Relaxed structures: amorphous SiO2/HfO2 with an oxide layer of 75% Rb and 25% La

Each slab has the added oxide between SiO2 below and HfO2 above. Learned potentials melted, quenched and relaxed it. DFT then relaxed only its middle, for up to 12 steps.

A slab (Hf24La2O102Rb6Si24), relaxed in r2SCAN:
158
Lattice="10.5 0 0 0 10.5 0 0 0 30" pbc="T T F"
O 1.498 8.148 5.443
O 9.318 9.075 5.544
O 4.139 8.991 5.572
O 6.758 9.815 5.812
O 3.448 6.298 5.862
Si 2.994 7.885 6.046
Si 0.307 8.926 6.234
O 0.81 10.486 6.337
Si 5.265 9.789 6.498
Si 8.231 9.89 6.471
O 5.073 0.924 6.673
O 8.931 0.849 6.862
O 4.364 3.748 6.903
O 0.397 2.699 7.115
Si 3.603 5.219 7.123
Si 0.012 1.104 7.225
Si 4.455 2.186 7.51
O 2.082 4.79 7.554
O 2.952 1.601 7.708
O 2.825 8.132 7.653
O 10.45 8.149 7.652
O 5.263 8.869 7.876
O 8.076 9.159 7.904
Si 1.056 3.74 8.223
O 4.382 6.175 8.231
O 8.307 6.559 8.323
Si 4.171 7.804 8.512
Si 9.045 8.014 8.482
O 0.596 0.721 8.723
O 5.297 2.321 8.909
Si 2.056 1.378 9.041
O 6.665 4.502 9.024
O 10.365 4.466 9.03
O 1.809 2.946 9.446
Si 7.476 5.843 9.523
Si 6.419 3.066 9.768
O 7.515 1.845 9.951
O 9.575 8.216 9.992
O 4.041 8.005 10.07
O 2.81 0.59 10.18
O 6.635 7.02 10.228
O 6.485 9.731 10.504
Si 10.074 4.954 10.573
O 8.491 5.274 10.669
O 1.794 8.534 10.785
O 0.462 6.256 10.914
Si 7.357 0.55 10.955
Si 0.372 7.894 10.966
O 5.914 3.447 11.271
Si 6.375 8.267 11.271
O 8.813 10.49 11.376
Rb 2.995 4.582 11.619
Si 3.37 8.132 11.64
Si 3.043 0.601 11.776
O 10.402 3.928 11.778
O 4.109 1.79 12.037
O 5.131 7.877 12.181
O 6.624 1.113 12.299
O 3.531 9.682 12.279
O 7.621 8.326 12.379
O 10.23 8.427 12.403
Si 5.568 2.331 12.453
Si 8.895 9.332 12.515
O 1.743 1.091 12.6
O 2.783 7.025 12.629
O 9.35 2.13 13.33
Si 10.159 3.549 13.36
Rb 6.88 5.495 13.463
O 5.566 3.045 13.851
O 1.176 3.229 13.966
O 8.862 10.08 13.954
Si 1.699 1.672 14.123
O 9.453 4.589 14.33
Rb 0.634 6.928 14.439
Si 9.422 1.006 14.496
Rb 5.363 8.786 14.787
O 0.508 0.808 14.852
O 3.003 1.561 15.018
O 8.697 1.533 15.831
La 4.995 2.292 15.97
O 6.123 0.492 16.184
O 6.331 4.515 16.252
O 8.32 8.767 16.556
La 8.738 3.942 16.845
O 9.538 6.102 17.052
Rb 1.821 10.318 17.104
Hf 7.869 0.113 17.187
Rb 1.752 5.178 17.311
O 4.86 7.337 17.281
Hf 5.702 5.624 17.747
Hf 8.934 7.632 18.055
O 9.639 0.08 18.244
O 10.422 3.429 18.372
O 4.268 4.384 18.479
O 7.186 1.591 18.648
O 4.066 1.742 18.657
O 7.143 6.833 18.666
O 7.073 4.308 18.81
O 7.01 9.501 18.76
O 0.205 8.296 18.88
O 3.739 9.524 18.95
Hf 5.343 8.341 19.083
Hf 5.659 2.734 19.336
O 2.125 6.335 19.829
O 1.563 1.165 20.009
O 5.08 6.526 19.986
Hf 0.005 10.283 20.027
O 9.221 6.582 20.11
Hf 3.609 0.482 20.207
Hf 0.141 2.899 20.203
Hf 7.345 0.236 20.379
Hf 3.623 5.139 20.355
Hf 7.592 5.47 20.377
O 9.278 1.37 20.515
Hf 0.597 7.269 20.545
O 5.536 1.332 20.722
O 1.958 3.852 20.807
O 8.955 4.047 20.849
O 5.425 4.059 20.873
O 1.61 9.046 20.876
O 5.592 9.309 20.865
O 8.885 9.303 20.852
O 0.199 0.06 22.47
O 3.684 0.052 22.464
O 7.204 0.054 22.469
O 0.201 5.309 22.465
O 3.7 5.305 22.468
O 7.182 5.308 22.47
O 0.194 2.786 22.667
O 3.693 2.776 22.651
O 7.189 2.782 22.657
O 0.199 8.032 22.657
O 3.697 8.028 22.659
O 7.201 8.032 22.667
Hf 1.947 3.899 22.948
Hf 5.447 9.143 22.949
Hf 5.439 3.901 22.952
Hf 8.941 3.897 22.95
Hf 1.948 9.15 22.95
Hf 8.951 9.151 22.956
Hf 3.691 1.312 24.046
Hf 7.192 1.315 24.048
Hf 0.199 6.565 24.048
Hf 0.195 1.313 24.053
Hf 3.696 6.562 24.052
Hf 7.195 6.561 24.054
O 1.943 0.021 24.425
O 5.442 0.021 24.412
O 8.949 0.023 24.427
O 1.948 5.272 24.419
O 5.441 5.27 24.43
O 8.944 5.272 24.416
O 1.948 2.464 24.476
O 5.439 2.462 24.476
O 8.937 2.462 24.476
O 1.946 7.714 24.478
O 5.446 7.712 24.479
O 8.951 7.712 24.479

A slab (Hf24La2O102Rb6Si24), relaxed in r2SCAN:
158
Lattice="10.5 0 0 0 10.5 0 0 0 30" pbc="T T F"
O 9.98 6.447 5.443
O 8.835 9.25 5.464
O 1.002 4.284 5.79
O 8.344 1.584 5.871
Si 9.176 7.733 6.082
O 4.013 0.08 6.245
O 3.7 4.014 6.207
O 8.813 4.104 6.185
O 5.351 8.254 6.238
O 2.123 1.965 6.31
Si 10.143 5.045 6.284
O 7.734 7.048 6.274
Si 8.335 0.041 6.393
O 6.27 3.27 6.455
Si 2.203 3.553 6.615
Si 7.845 2.907 6.706
O 1.362 9.98 6.669
O 6.756 10.362 6.732
O 5.545 5.747 6.825
Si 2.582 0.539 6.897
Si 5.262 9.753 6.861
Si 5.084 4.227 7.023
Si 6.294 7.138 6.955
O 10.095 8.07 7.379
O 9.394 0.018 7.648
Si 0.196 9.522 7.734
O 10.331 5.324 7.886
O 1.98 3.914 8.203
O 7.871 2.614 8.321
O 4.989 9.603 8.448
O 2.798 0.661 8.497
O 6.611 7.559 8.502
O 4.756 4.007 8.593
Si 0.583 4.335 8.933
O 10.26 2.956 9.106
O 0.914 9.46 9.183
Si 6.005 8.766 9.435
Si 1.992 0.003 9.794
Si 8.557 2.989 9.805
Si 5.215 3.48 10.068
O 1.254 5.241 10.134
O 7.218 9.539 10.17
O 6.828 3.743 10.318
Rb 9.759 7.347 10.324
O 8.739 1.479 10.383
O 5.069 1.885 10.503
O 5.053 8.216 10.616
O 0.984 0.885 10.716
O 3.851 4.167 10.836
O 2.823 9.539 10.784
O 9.245 3.958 11.104
Si 2.35 4.649 11.245
Si 9.94 0.934 11.289
Si 4.125 9.051 11.635
Si 7.633 9.802 11.791
O 9.325 9.995 11.752
O 1.415 3.515 11.926
Si 5.429 1.33 12.005
O 6.953 0.774 12.224
Si 10.309 3.519 12.323
O 2.476 5.887 12.301
O 4.587 10.451 12.289
O 10.067 1.901 12.594
O 7.291 8.584 12.698
Rb 7.684 5.815 12.759
O 3.817 8.001 12.828
O 4.935 2.51 13.004
O 4.936 5.388 13.051
Si 3.684 6.42 13.243
O 10.016 4.354 13.631
Rb 1.399 9.518 13.722
Si 5.196 3.912 13.856
O 6.663 3.873 14.389
O 3.337 6.479 14.826
Rb 8.593 1.819 14.977
O 3.952 3.968 14.97
O 10.333 7.624 15.184
La 10.481 5.464 15.696
Si 3.628 5.281 15.95
Rb 6.85 7.906 15.979
O 1.294 9.934 16.333
Rb 5.807 2.814 16.73
O 2.264 5.138 16.806
O 8.678 5.722 16.791
Hf 10.302 8.833 16.776
O 8.806 10.111 16.771
O 4.923 5.504 16.866
O 0.225 7.168 18.287
La 1.933 0.353 18.402
O 10.283 1.757 18.508
O 0.013 4.556 18.534
O 3.934 9.482 18.536
O 3.926 1.724 18.565
O 7.047 4.385 18.629
O 7.023 6.95 18.648
O 7.033 1.609 18.684
O 6.968 9.601 18.668
O 10.444 9.625 18.695
Hf 8.711 5.557 18.794
Hf 1.702 5.744 18.823
O 3.548 6.668 18.813
Hf 8.743 0.302 18.872
Hf 5.43 5.72 18.888
Hf 5.383 0.238 19.176
O 2.062 4.064 19.842
Hf 0.05 2.971 20.038
O 5.082 4.104 20.053
Hf 3.558 2.789 20.24
Hf 7.105 2.981 20.172
Hf 3.617 8.235 20.169
Hf 7.104 8.249 20.229
Hf 0.085 8.267 20.212
O 8.827 4.09 20.336
O 1.897 9.255 20.272
O 8.791 9.402 20.445
O 8.886 6.849 20.511
O 8.787 1.598 20.612
O 1.788 1.658 20.596
O 1.626 6.741 20.61
O 5.379 6.835 20.639
O 5.355 1.599 20.719
O 5.334 9.376 20.653
O 0.06 2.733 22.295
O 3.559 2.731 22.299
O 7.063 2.736 22.301
O 0.065 7.982 22.308
O 3.574 7.985 22.306
O 7.069 7.987 22.311
O 0.065 0.208 22.49
O 3.565 0.209 22.496
O 7.065 0.212 22.502
O 0.065 5.461 22.494
O 3.565 5.462 22.493
O 7.065 5.463 22.501
Hf 1.814 1.327 22.78
Hf 5.314 1.327 22.787
Hf 8.816 1.327 22.783
Hf 1.816 6.578 22.788
Hf 5.316 6.579 22.793
Hf 8.816 6.581 22.794
Hf 0.063 3.991 23.878
Hf 3.561 3.992 23.88
Hf 7.063 3.992 23.885
Hf 0.067 9.245 23.886
Hf 3.566 9.243 23.888
Hf 7.066 9.245 23.892
O 1.812 2.702 24.249
O 5.312 2.702 24.254
O 8.814 2.703 24.252
O 1.814 5.141 24.309
O 5.311 5.141 24.316
O 8.816 5.142 24.313
O 1.818 7.953 24.257
O 5.317 7.955 24.262
O 8.817 7.954 24.265
O 1.813 10.395 24.311
O 5.313 10.395 24.316
O 8.82 10.396 24.313

A slab (Hf24La2O102Rb6Si24), relaxed in r2SCAN:
158
Lattice="10.5 0 0 0 10.5 0 0 0 29" pbc="T T F"
O 6.786 10.088 5.022
O 9.535 0.22 5.228
O 4.285 0.281 5.215
O 1.712 0.873 5.151
O 4.627 8.132 5.282
O 4.343 5.45 5.529
O 7.779 2.079 5.582
O 3.583 2.873 5.574
O 2.183 6.984 5.597
Si 5.308 9.598 5.633
Si 8.001 0.454 5.76
Si 3.167 1.306 5.783
O 9.868 6.897 5.907
Si 0.483 0.132 5.962
Si 3.774 6.914 5.993
O 8.024 4.979 6.173
O 0.832 9.074 6.236
Si 4.42 4.039 6.357
Si 0.841 7.464 6.385
Si 7.532 3.424 6.505
O 5.934 3.531 6.564
Si 8.569 6.41 6.796
O 7.524 7.674 7.038
O 5.565 9.463 7.23
O 7.997 10.326 7.289
O 0.487 0.898 7.409
O 3.092 1.121 7.388
O 3.866 6.94 7.638
Si 7.041 9.083 7.792
O 8.294 2.97 7.857
O 3.903 4.361 7.871
O 1.005 6.893 7.909
O 9.058 6.115 8.306
Si 1.804 0.98 8.354
Si 3.947 5.738 8.744
Si 10.412 6.499 9.039
O 6.507 1.483 9.148
O 1.474 2.307 9.285
Si 7.839 2.434 9.29
O 7.016 9.248 9.383
O 2.148 10.323 9.468
O 5.24 5.822 9.736
O 2.736 5.788 9.799
Si 6.232 0.077 9.93
O 0.289 5.21 9.928
O 4.697 10.225 9.947
O 10.252 7.766 10.043
O 8.817 1.497 10.228
O 7.641 3.767 10.175
Si 3.276 0.007 10.676
Si 1.802 2.361 10.879
Si 1.62 5.357 10.858
O 3.263 1.652 11
O 6.812 0.285 11.45
Si 5.459 5.913 11.387
O 1.873 3.877 11.482
O 6.919 6.729 11.551
Si 0.115 7.757 11.622
Si 8.2 1.121 11.696
O 0.781 1.454 11.764
Si 7.449 3.918 11.77
O 1.25 6.585 11.892
O 5.913 4.385 11.97
O 0.628 9.209 12.087
O 3.241 9.771 12.06
O 4.34 6.501 12.296
O 7.699 2.463 12.469
O 8.506 4.91 12.484
O 9.311 7.44 12.511
O 9.149 0.262 12.627
Si 0.293 0.211 12.713
Si 8.029 6.47 12.735
Rb 5.701 8.786 12.983
Rb 4.889 1.72 13.186
O 0.787 0.24 14.199
O 7.476 6.7 14.197
La 2.441 8.933 14.296
O 3.727 0.133 15.255
O 4.272 8.064 15.339
Rb 9.036 8.952 15.612
Rb 9.114 4.182 15.811
La 5.7 6.31 15.761
Rb 4.296 2.707 16.116
O 1.215 8.098 16.073
O 6.333 0.605 16.339
O 6.382 4.299 16.519
Hf 4.881 9.633 16.538
O 6.498 8.275 16.685
Rb 1.336 0.887 17.229
O 0.116 3.304 17.945
Hf 1.684 7.795 17.929
O 3.288 9.21 17.869
O 8.086 2.726 18.116
O 2.883 6.07 18.107
Hf 7.02 0.97 18.185
O 2.842 3.079 18.19
O 8.033 6.15 18.244
O 5.583 6.274 18.192
O 8.223 9.722 18.227
O 0.325 6.271 18.405
Hf 6.703 4.363 18.491
O 5.573 2.346 18.628
O 5.612 9.988 18.634
Hf 1.476 4.533 18.701
Hf 6.883 7.944 18.651
O 0.419 8.95 18.886
Hf 9.511 2.736 19.643
O 0.053 1.064 19.683
Hf 4.189 6.213 19.727
Hf 3.991 2.783 19.755
Hf 9.352 6.048 19.773
Hf 4.011 9.522 19.793
Hf 9.486 9.907 19.805
O 5.269 4.473 19.924
O 5.397 7.921 20.054
O 3.258 0.889 20.174
O 7.994 0.993 20.194
O 0.119 4.426 20.22
O 8.07 4.433 20.175
O 2.801 7.886 20.18
O 8.35 7.915 20.199
O 2.803 4.523 20.302
O 4.032 2.697 21.898
O 9.283 2.693 21.894
O 4.032 6.195 21.897
O 9.281 6.191 21.895
O 4.032 9.694 21.897
O 9.281 9.691 21.895
O 1.504 2.693 22.093
O 6.754 2.692 22.092
O 1.504 6.194 22.092
O 6.753 6.192 22.09
O 1.504 9.694 22.093
O 6.753 9.692 22.09
Hf 2.616 0.944 22.381
Hf 7.866 0.942 22.377
Hf 2.617 4.445 22.381
Hf 7.867 4.442 22.377
Hf 2.618 7.944 22.38
Hf 7.866 7.943 22.378
Hf 0.029 2.692 23.481
Hf 5.281 2.692 23.482
Hf 0.029 6.191 23.48
Hf 5.28 6.192 23.481
Hf 0.03 9.691 23.482
Hf 5.28 9.691 23.482
O 1.175 0.942 23.905
O 3.983 0.946 23.855
O 6.425 0.942 23.903
O 9.232 0.945 23.852
O 1.173 4.442 23.903
O 3.983 4.449 23.857
O 6.425 4.441 23.903
O 9.233 4.444 23.853
O 1.175 7.943 23.905
O 3.983 7.945 23.856
O 6.426 7.941 23.901
O 9.232 7.943 23.853

A slab (Hf24La2O102Rb6Si24), relaxed in r2SCAN:
158
Lattice="10.5 0 0 0 10.5 0 0 0 29" pbc="T T F"
O 10.209 9.089 5.049
O 7.659 10.104 5.04
O 9.969 1.146 5.137
O 5.078 9.391 5.114
O 5.818 1.536 5.154
O 4.571 6.675 5.23
O 2.568 8.235 5.25
O 1.618 2.688 5.4
Si 6.171 0 5.615
O 4.926 4.071 5.601
O 2.42 5.132 5.641
Si 9.177 10.267 5.57
Si 4.148 8.184 5.704
O 7.561 3.459 5.789
Si 1.2 8.951 5.764
O 1.77 10.483 5.775
Si 0.911 1.338 5.906
Si 6.017 2.934 5.994
Si 4.015 5.354 6.019
Si 1.333 4.062 6.234
O 10.188 4.301 6.241
Si 8.727 3.839 6.878
Rb 8.372 7.732 7.138
O 0.701 8.116 7.068
O 6.209 0.022 7.245
O 9.097 10.41 7.21
O 4.386 8.223 7.326
O 0.667 1.459 7.505
O 5.759 2.565 7.564
O 4.184 5.686 7.627
O 8.077 5.046 7.739
O 1.819 3.884 7.756
O 8.884 2.545 7.851
Si 9.695 1.157 8.096
Si 5.887 1.155 8.355
Si 4.749 7.035 8.387
O 6.361 6.863 8.597
Si 0.97 7.788 8.602
O 1.324 6.192 8.821
O 2.15 8.853 8.94
Si 7.033 5.382 8.973
O 4.517 0.692 9.081
O 5.773 4.437 9.153
Si 1.851 4.648 9.219
O 7.023 1.319 9.498
O 9.782 0.663 9.593
O 10.218 8.091 9.574
O 4.122 7.471 9.821
O 3.299 4.854 9.94
O 1.039 3.664 10.198
O 7.844 5.351 10.345
Si 2.987 8.581 10.311
Si 4.707 4.205 10.39
O 4.635 2.657 10.594
Si 4.102 1.022 10.68
O 2.535 1.467 10.954
Si 6.939 1.506 11.14
O 3.72 9.782 11.051
Si 9.767 0.61 11.22
Si 0.146 8.155 11.192
O 1.799 7.928 11.269
Si 1.524 2.678 11.514
O 5.565 0.756 11.625
O 7.26 3.037 11.599
O 5.514 4.969 11.614
O 8.216 0.669 11.719
Si 7.144 4.656 11.684
O 10.323 9.654 11.699
O 0.126 1.808 11.822
O 9.927 6.969 11.961
O 7.568 7.962 12.623
O 2.034 3.531 12.705
O 7.933 5.328 12.893
Si 8.631 6.846 13.048
La 5.511 8.845 13.061
Rb 1.859 6.068 13.834
O 9.32 6.942 14.461
O 5.164 7.599 14.849
Rb 8.794 9.931 14.839
O 5.896 10.127 14.769
Rb 5.445 4.974 16.228
O 1.347 7.386 16.234
Rb 9.757 2.689 16.333
Hf 5.605 8.925 16.278
La 9.644 6.748 16.747
O 7.866 0.861 16.84
O 7.424 8.12 16.857
O 3.758 8.983 16.993
O 8.362 4.856 17.116
Rb 2.687 1.097 17.407
Hf 2.325 7.891 17.854
O 3.982 3.353 18.288
O 3.538 6.21 18.298
O 1.081 3.176 18.4
O 1.053 9.428 18.383
O 0.959 6.171 18.523
O 6.006 9.784 18.464
O 6.196 6.319 18.644
Hf 7.54 0.911 18.686
O 6.713 2.872 18.722
Hf 2.506 4.571 18.906
Hf 7.297 8.131 18.901
Hf 7.58 4.734 18.952
O 8.767 6.758 19.135
O 9.374 1.444 19.286
O 8.612 9.556 19.387
O 3.868 1.113 19.894
O 3.71 8.242 19.884
Hf 5.009 2.854 20.006
O 9.202 4.367 20.032
Hf 0.02 9.914 19.987
Hf 0.072 2.789 20.073
Hf 4.768 6.428 20.102
Hf 10.383 6.197 20.188
Hf 4.803 9.94 20.192
O 3.772 4.633 20.46
O 6.323 1.019 20.579
O 1.044 1.053 20.635
O 1.173 4.594 20.629
O 6.283 4.635 20.612
O 0.659 8.057 20.628
O 6.213 8.081 20.623
O 5.08 2.831 22.259
O 10.329 2.829 22.255
O 5.083 6.33 22.258
O 10.334 6.332 22.257
O 5.082 9.832 22.259
O 10.332 9.834 22.258
O 2.357 2.831 22.457
O 7.608 2.83 22.454
O 2.361 6.329 22.455
O 7.611 6.33 22.452
O 2.36 9.831 22.455
O 7.609 9.831 22.462
Hf 1.247 1.079 22.74
Hf 6.497 1.08 22.744
Hf 1.247 4.58 22.742
Hf 6.496 4.58 22.741
Hf 1.249 8.08 22.741
Hf 6.498 8.08 22.743
Hf 3.832 2.83 23.846
Hf 9.084 2.829 23.842
Hf 3.835 6.329 23.845
Hf 9.083 6.329 23.843
Hf 3.834 9.83 23.844
Hf 9.087 9.829 23.846
O 5.13 1.082 24.217
O 10.382 1.081 24.215
O 5.13 4.579 24.215
O 10.379 4.58 24.212
O 5.131 8.078 24.215
O 10.381 8.082 24.213
O 2.689 1.081 24.268
O 7.941 1.082 24.27
O 2.688 4.581 24.27
O 7.939 4.58 24.265
O 2.69 8.081 24.267
O 7.94 8.077 24.269

A slab (Hf24La2O102Rb6Si24), relaxed in r2SCAN:
158
Lattice="10.5 0 0 0 10.5 0 0 0 30" pbc="T T F"
O 7.376 3.233 5.21
O 6.539 0.26 5.619
Si 7.037 1.801 5.996
O 9.09 5.178 6.111
O 6.461 5.6 6.165
Si 7.638 4.477 6.252
O 8.537 1.467 6.524
O 4.227 7.091 6.624
O 10.352 9.984 6.58
O 5.668 2.308 6.736
O 6.605 8.215 6.683
O 0.634 2.072 6.804
O 10.481 7.232 6.839
Si 6.073 9.755 6.835
Si 5.798 6.813 6.994
O 4.453 9.65 6.972
Si 9.944 0.983 7.11
O 2.06 8.692 7.106
O 3.15 3.108 7.201
O 0.946 4.693 7.212
Si 10.15 5.696 7.236
Si 3.575 8.362 7.442
Si 0.469 8.68 7.356
Si 1.544 3.213 7.542
O 7.687 3.846 7.75
Si 4.573 2.698 7.861
O 6.627 10.364 8.251
O 5.784 6.479 8.601
O 9.738 0.863 8.711
O 9.519 5.755 8.729
O 4.537 1.378 8.817
O 5.279 3.87 8.776
O 0.088 8.867 8.938
O 3.736 7.984 9.031
O 1.504 2.949 9.129
Si 6.876 3.673 9.134
Si 5.978 0.838 9.383
O 6.964 2.127 9.621
Si 10.454 10.296 9.719
Si 4.979 7.154 9.841
O 1.414 0.481 10.125
O 7.549 4.7 10.175
Si 8.898 5.625 10.229
Rb 2.091 5.686 10.292
O 6.051 8.274 10.331
Si 1.422 2.086 10.515
O 5.587 0.209 10.824
O 4.509 6.157 10.931
O 9.641 9.926 11.01
O 9.99 4.816 11.11
O 8.601 6.953 11.107
O 0.039 2.239 11.348
O 2.585 2.669 11.472
Si 5.974 9.304 11.548
O 8.164 1.254 12.162
O 7.369 9.465 12.291
Si 8.864 10.118 12.443
Si 9.551 1.921 12.613
Rb 6.271 4.35 12.564
Si 10.191 4.674 12.735
Si 8.625 7.245 12.75
O 5.006 8.718 12.724
O 1.256 4.447 12.933
Si 2.429 3.259 13.058
Rb 2.024 9.972 13.059
O 9.384 8.617 13.171
O 9.373 3.378 13.339
O 7.128 7.038 13.348
O 9.99 0.544 13.414
O 3.759 4.156 13.351
O 9.532 6.005 13.37
Si 5.732 7.765 13.937
O 2.157 2.076 14.04
O 4.751 6.479 14.188
Si 4.019 5.092 14.72
Rb 4.922 1.188 15.224
O 5.949 8.688 15.19
O 2.639 5.429 15.423
O 5.061 4.22 15.609
Rb 8.487 9.119 16.338
Rb 3.753 7.966 16.662
La 1.697 4.149 17.153
O 10.23 5.903 17.174
O 6.63 2.333 17.287
La 8.467 4.111 17.304
O 3.489 2.372 17.359
O 10.279 2.696 17.733
Hf 5.076 3.785 17.671
O 6.477 5.239 18.005
O 3.715 5.213 18.124
O 1.691 7.879 18.935
O 8.469 7.947 18.878
O 5.043 10.466 18.925
O 1.527 0.226 19.01
O 8.66 0.32 19.012
Hf 10.327 6.755 19.019
Hf 3.424 1.379 19.178
Hf 6.717 1.389 19.169
O 1.374 5.367 19.16
O 8.735 5.434 19.191
O 5.038 7.506 19.23
Hf 10.426 1.53 19.388
O 5.061 2.611 19.465
O 7.945 2.896 19.547
Hf 6.924 6.677 19.468
O 1.979 2.708 19.624
Hf 3.195 6.602 19.572
O 10.305 8.268 20.599
Hf 1.55 9.355 20.583
Hf 8.593 9.403 20.559
Hf 5.054 9.273 20.655
O 10.248 2.97 20.791
Hf 1.425 4.213 20.797
Hf 8.614 4.262 20.797
O 6.86 8.301 20.832
O 3.276 8.256 20.906
O 3.351 0.316 21.023
O 6.779 0.342 21.001
O 10.331 0.242 21.095
O 3.106 5.425 21.131
O 6.968 5.518 21.085
O 10.306 5.53 21.15
O 1.556 4.333 22.796
O 5.05 4.333 22.794
O 8.553 4.338 22.79
O 1.55 9.584 22.793
O 5.059 9.585 22.791
O 8.549 9.586 22.793
O 1.551 1.609 22.992
O 5.055 1.609 22.986
O 8.553 1.614 22.977
O 1.555 6.859 22.988
O 5.053 6.861 22.984
O 8.552 6.861 22.985
Hf 3.302 0.496 23.276
Hf 6.805 0.493 23.275
Hf 10.3 0.496 23.276
Hf 3.303 5.744 23.28
Hf 6.801 5.745 23.275
Hf 10.302 5.747 23.276
Hf 1.552 3.082 24.38
Hf 5.054 3.078 24.377
Hf 8.552 3.08 24.372
Hf 1.553 8.33 24.376
Hf 5.054 8.33 24.375
Hf 8.552 8.331 24.377
O 6.801 4.371 24.746
O 10.301 4.374 24.747
O 3.303 9.623 24.744
O 10.297 9.623 24.748
O 3.304 1.931 24.803
O 6.807 1.929 24.8
O 10.298 1.932 24.803
O 3.302 4.372 24.754
O 3.304 7.182 24.803
O 6.801 7.18 24.802
O 10.302 7.182 24.802
O 6.802 9.622 24.751

A slab (Hf24La2O102Rb6Si24), relaxed in r2SCAN:
158
Lattice="10.5 0 0 0 10.5 0 0 0 30" pbc="T T F"
O 6.931 1.698 5.491
O 6.355 4.455 5.721
O 7.755 9.486 5.715
O 8.863 3.273 5.84
O 6.727 7.056 5.99
Si 7.271 3.165 6.135
O 9.401 7.14 6.078
Si 6.895 0.259 6.293
O 0.881 2.665 6.328
O 5.298 10.439 6.295
O 4.234 6.1 6.405
Si 8.002 7.991 6.377
Si 5.842 5.8 6.536
O 1.516 6.285 6.544
O 3.029 1.208 6.913
O 3.01 3.944 6.935
Si 10.006 3.238 6.977
Si 2.876 5.554 7.129
Si 10.464 6.344 7.084
Si 2.219 2.569 7.247
O 10.113 4.796 7.423
Si 4.367 0.51 7.498
O 7.133 3.147 7.748
O 7.339 0.576 7.851
O 8.03 8.326 7.961
O 6.109 5.636 8.123
O 9.803 2.257 8.296
O 5.075 1.674 8.401
O 10.271 7.116 8.508
O 4.183 9.731 8.46
Si 6.678 1.872 8.618
O 2.779 5.827 8.729
O 1.797 2.549 8.827
Si 8.895 7.682 9.166
Si 0.303 2.416 9.564
Si 6.793 5.541 9.637
O 8.118 6.43 9.697
Si 3.645 9.33 9.894
O 2.104 9.825 9.961
O 7.142 1.601 10.129
O 7.583 4.169 10.114
O 3.802 7.769 10.13
Si 2.896 6.421 10.24
O 8.878 8.747 10.349
O 10.238 3.654 10.465
O 0.356 1.14 10.561
O 5.806 6.032 10.772
O 1.469 6.941 10.86
O 4.523 10.229 10.909
Rb 3.687 2.508 11.004
Si 8.791 4.038 11.193
Si 1.206 10.409 11.172
O 3.449 5.33 11.267
Si 7.6 1.395 11.673
Si 8.219 9.021 11.802
O 0.38 9.171 11.828
O 6.583 8.992 11.89
O 8.553 0.113 12.002
O 8.418 2.719 12.114
Si 4.972 5.337 12.079
O 5.467 3.841 12.178
O 9.019 5.26 12.227
Si 1.171 7.776 12.21
Si 5.48 10.12 12.199
O 2.228 0.431 12.331
O 6.22 1.047 12.47
O 8.578 7.864 12.876
O 2.509 8.362 12.924
O 0.365 6.837 13.253
O 4.907 6.186 13.406
Si 9.257 6.444 13.372
Si 2.875 9.889 13.46
O 4.521 9.877 13.467
Rb 10.433 3.1 14.394
Rb 6.751 3.455 14.456
O 8.802 5.962 14.81
O 2.273 10.236 14.839
Rb 6.344 7.646 15.077
O 8.517 1.249 15.441
Rb 2.265 7.262 15.536
O 4.182 1.58 15.97
O 0.914 1.705 16.474
La 6.181 0.459 16.56
Rb 4.015 4.181 16.585
Hf 9.719 0.474 16.738
Hf 2.676 0.574 16.679
O 0.684 9.416 16.703
O 10.458 4.423 16.867
O 4.125 9.534 16.914
O 7.022 4.333 17.017
Hf 8.584 5.473 17.121
O 8.192 9.698 17.094
O 7.386 7.019 17.575
Hf 0.657 3.166 18.204
O 9.912 7.145 18.233
O 9.565 1.878 18.287
O 2.572 2.304 18.27
O 2.659 7.37 18.303
O 6.167 1.696 18.402
Hf 0.897 8.547 18.474
O 6.089 9.35 18.717
Hf 8.017 8.529 18.761
O 2.344 10.133 18.768
Hf 4.13 8.853 18.887
O 8.727 4.791 19.068
O 10.003 9.796 19.106
O 4.219 4.933 19.206
La 6.376 3.969 19.334
O 1.096 4.835 19.508
Hf 2.844 6.054 19.935
Hf 2.855 1.295 20.005
Hf 9.884 6.096 20.045
Hf 6.156 0.619 20.083
Hf 9.42 0.958 20.101
O 4.295 10.309 20.25
O 7.888 10.137 20.253
O 0.874 1.962 20.373
O 0.981 7.449 20.428
O 8.28 7.353 20.422
O 4.221 7.518 20.425
O 7.826 2.208 20.513
O 4.557 2.291 20.509
O 2.711 0.972 22.133
O 6.214 0.973 22.133
O 9.709 0.967 22.13
O 2.705 6.221 22.131
O 6.212 6.223 22.128
O 9.714 6.216 22.129
O 2.712 3.498 22.322
O 6.211 3.499 22.319
O 9.711 3.492 22.325
O 2.711 8.748 22.322
O 6.211 8.749 22.32
O 9.713 8.744 22.322
Hf 0.961 2.379 22.614
Hf 4.461 2.382 22.614
Hf 7.96 2.379 22.615
Hf 0.961 7.627 22.615
Hf 4.46 7.633 22.611
Hf 7.96 7.631 22.61
Hf 2.711 4.965 23.713
Hf 6.211 4.966 23.71
Hf 9.711 4.964 23.713
Hf 2.711 10.214 23.715
Hf 6.212 10.216 23.713
Hf 9.711 10.213 23.713
O 0.959 1.004 24.085
O 4.461 1.007 24.085
O 7.961 1.006 24.089
O 0.962 3.814 24.14
O 4.462 3.816 24.139
O 7.958 3.817 24.14
O 0.958 6.255 24.09
O 4.459 6.257 24.081
O 7.96 6.258 24.081
O 0.962 9.064 24.141
O 4.462 9.065 24.141
O 7.96 9.065 24.136
